Relaxed structures: ZrTi3N2

In ZrTi3N2, every Ti atom was replaced by Mo or Hf. Each began in the structure of ZrTi3N2, and the atoms and the lattice relaxed within its symmetry.

ZrTi3N2 (Amm2), relaxed in optB86b-vdW (VASP):
{"group": "Amm2", "cell": {"a": 3.093, "b": 6.982, "c": 7.316}, "sites": [["N", "2a", 0, 0, 0.9846], ["N", "2b", 0.5, 0, 0.5111], ["Ti", "2b", 0.5, 0, 0.7957], ["Ti", "4d", 0, 0.2012, 0.5008], ["Zr", "2b", 0.5, 0, 0.2072]]}

ZrTi3N2 (Amm2), relaxed in r2SCAN+D3(BJ) (our DFT code):
{"group": "Amm2", "cell": {"a": 3.085, "b": 6.961, "c": 7.294}, "sites": [["N", "2a", 0, 0, 0.9842], ["N", "2b", 0.5, 0, 0.5116], ["Ti", "2b", 0.5, 0, 0.796], ["Ti", "4d", 0, 0.201, 0.5004], ["Zr", "2b", 0.5, 0, 0.2074]]}

ZrTi3N2 (Amm2), relaxed in mBEEF (VASP):
{"group": "Amm2", "cell": {"a": 3.087, "b": 6.978, "c": 7.313}, "sites": [["N", "2a", 0, 0, 0.9845], ["N", "2b", 0.5, 0, 0.5111], ["Ti", "2b", 0.5, 0, 0.7971], ["Ti", "4d", 0, 0.2001, 0.5003], ["Zr", "2b", 0.5, 0, 0.2067]]}

ZrTi3N2 (Amm2), relaxed in HISS (our DFT code):
{"group": "Amm2", "cell": {"a": 3.067, "b": 6.943, "c": 7.282}, "sites": [["N", "2a", 0, 0, 0.9831], ["N", "2b", 0.5, 0, 0.5117], ["Ti", "2b", 0.5, 0, 0.7978], ["Ti", "4d", 0, 0.1997, 0.5002], ["Zr", "2b", 0.5, 0, 0.207]]}

ZrMo3N2 (Amm2), relaxed in PBEsol (our DFT code):
{"group": "Amm2", "cell": {"a": 3.028, "b": 6.965, "c": 7.335}, "sites": [["Mo", "2b", 0.5, 0, 0.7876], ["Mo", "4d", 0, 0.2091, 0.4986], ["N", "2a", 0, 0, 0.9857], ["N", "2b", 0.5, 0, 0.5157], ["Zr", "2b", 0.5, 0, 0.2137]]}

ZrMo3N2 (Amm2), relaxed in r2SCAN+D3(BJ) (our DFT code):
{"group": "Amm2", "cell": {"a": 3.043, "b": 6.997, "c": 7.331}, "sites": [["Mo", "2b", 0.5, 0, 0.7866], ["Mo", "4d", 0, 0.2106, 0.4984], ["N", "2a", 0, 0, 0.9853], ["N", "2b", 0.5, 0, 0.5163], ["Zr", "2b", 0.5, 0, 0.215]]}

ZrMo3N2 (Amm2), relaxed in mBEEF (VASP):
{"group": "Amm2", "cell": {"a": 3.05, "b": 6.977, "c": 7.315}, "sites": [["Mo", "2b", 0.5, 0, 0.7862], ["Mo", "4d", 0, 0.2107, 0.4991], ["N", "2a", 0, 0, 0.9841], ["N", "2b", 0.5, 0, 0.5164], ["Zr", "2b", 0.5, 0, 0.2152]]}

ZrMo3N2 (Amm2), relaxed in HISS (our DFT code):
{"group": "Amm2", "cell": {"a": 3.055, "b": 7.0, "c": 7.187}, "sites": [["Mo", "2b", 0.5, 0, 0.7872], ["Mo", "4d", 0, 0.2119, 0.4988], ["N", "2a", 0, 0, 0.9827], ["N", "2b", 0.5, 0, 0.5173], ["Zr", "2b", 0.5, 0, 0.2152]]}

ZrMo3N2 (Amm2), relaxed in HSE06 (our DFT code):
{"group": "Amm2", "cell": {"a": 3.05, "b": 6.984, "c": 7.265}, "sites": [["Mo", "2b", 0.5, 0, 0.7867], ["Mo", "4d", 0, 0.2107, 0.4988], ["N", "2a", 0, 0, 0.9839], ["N", "2b", 0.5, 0, 0.517], ["Zr", "2b", 0.5, 0, 0.2149]]}

Hf3ZrN2 (Amm2), relaxed in optB86b-vdW (VASP):
{"group": "Amm2", "cell": {"a": 3.251, "b": 7.514, "c": 7.582}, "sites": [["Hf", "2b", 0.5, 0, 0.7957], ["Hf", "4d", 0, 0.2048, 0.5002], ["N", "2a", 0, 0, 0.9959], ["N", "2b", 0.5, 0, 0.5027], ["Zr", "2b", 0.5, 0, 0.2053]]}

Hf3ZrN2 (Amm2), relaxed in r2SCAN+D3(BJ) (our DFT code):
{"group": "Amm2", "cell": {"a": 3.252, "b": 7.505, "c": 7.57}, "sites": [["Hf", "2b", 0.5, 0, 0.796], ["Hf", "4d", 0, 0.2046, 0.5002], ["N", "2a", 0, 0, 0.9958], ["N", "2b", 0.5, 0, 0.5026], ["Zr", "2b", 0.5, 0, 0.2051]]}

Hf3ZrN2 (Amm2), relaxed in mBEEF (VASP):
{"group": "Amm2", "cell": {"a": 3.234, "b": 7.46, "c": 7.558}, "sites": [["Hf", "2b", 0.5, 0, 0.7963], ["Hf", "4d", 0, 0.2042, 0.5001], ["N", "2a", 0, 0, 0.9944], ["N", "2b", 0.5, 0, 0.5038], ["Zr", "2b", 0.5, 0, 0.2053]]}

Hf3ZrN2 (Amm2), relaxed in HISS (our DFT code):
{"group": "Amm2", "cell": {"a": 3.254, "b": 7.524, "c": 7.567}, "sites": [["Hf", "2b", 0.5, 0, 0.7972], ["Hf", "4d", 0, 0.2036, 0.5001], ["N", "2a", 0, 0, 0.9968], ["N", "2b", 0.5, 0, 0.502], ["Zr", "2b", 0.5, 0, 0.2038]]}

Hf3ZrN2 (Amm2), relaxed in HSE06 (our DFT code):
{"group": "Amm2", "cell": {"a": 3.258, "b": 7.539, "c": 7.582}, "sites": [["Hf", "2b", 0.5, 0, 0.797], ["Hf", "4d", 0, 0.2038, 0.5001], ["N", "2a", 0, 0, 0.9969], ["N", "2b", 0.5, 0, 0.5019], ["Zr", "2b", 0.5, 0, 0.2039]]}

Hf3ZrN2 (Amm2), held on the lattice of ZrTi3N2, relaxed in r2SCAN (our DFT code):
{"group": "Amm2", "cell": {"a": 3.098, "b": 6.997, "c": 7.328}, "sites": [["Hf", "2b", 0.5, 0, 0.7933], ["Hf", "4d", 0, 0.2053, 0.5004], ["N", "2a", 0, 0, 0.9962], ["N", "2b", 0.5, 0, 0.5023], ["Zr", "2b", 0.5, 0, 0.2075]]}

Hf3ZrN2 (Amm2), held on the lattice of ZrTi3N2, relaxed in PBEsol (our DFT code):
{"group": "Amm2", "cell": {"a": 3.075, "b": 6.946, "c": 7.277}, "sites": [["Hf", "2b", 0.5, 0, 0.7929], ["Hf", "4d", 0, 0.2055, 0.5004], ["N", "2a", 0, 0, 0.9968], ["N", "2b", 0.5, 0, 0.502], ["Zr", "2b", 0.5, 0, 0.2077]]}

Hf3ZrN2 (Amm2), held on the lattice of ZrTi3N2, relaxed in r2SCAN+D3(BJ) (our DFT code):
{"group": "Amm2", "cell": {"a": 3.084, "b": 6.962, "c": 7.294}, "sites": [["Hf", "2b", 0.5, 0, 0.7931], ["Hf", "4d", 0, 0.2054, 0.5004], ["N", "2a", 0, 0, 0.9962], ["N", "2b", 0.5, 0, 0.5023], ["Zr", "2b", 0.5, 0, 0.2077]]}

Hf3ZrN2 (Amm2), held on the lattice of ZrTi3N2, relaxed in mBEEF (VASP):
{"group": "Amm2", "cell": {"a": 3.086, "b": 6.978, "c": 7.313}, "sites": [["Hf", "2b", 0.5, 0, 0.7932], ["Hf", "4d", 0, 0.2053, 0.5003], ["N", "2a", 0, 0, 0.9952], ["N", "2b", 0.5, 0, 0.5032], ["Zr", "2b", 0.5, 0, 0.2079]]}

Hf3ZrN2 (Amm2), held on the lattice of ZrTi3N2, relaxed in HISS (our DFT code):
{"group": "Amm2", "cell": {"a": 3.067, "b": 6.943, "c": 7.282}, "sites": [["Hf", "2b", 0.5, 0, 0.7934], ["Hf", "4d", 0, 0.205, 0.5002], ["N", "2a", 0, 0, 0.9972], ["N", "2b", 0.5, 0, 0.5017], ["Zr", "2b", 0.5, 0, 0.2073]]}

Hf3ZrN2 (Amm2), held on the lattice of ZrTi3N2, relaxed in HSE06 (our DFT code):
{"group": "Amm2", "cell": {"a": 3.076, "b": 6.965, "c": 7.296}, "sites": [["Hf", "2b", 0.5, 0, 0.7934], ["Hf", "4d", 0, 0.2051, 0.5003], ["N", "2a", 0, 0, 0.9973], ["N", "2b", 0.5, 0, 0.5016], ["Zr", "2b", 0.5, 0, 0.2072]]}
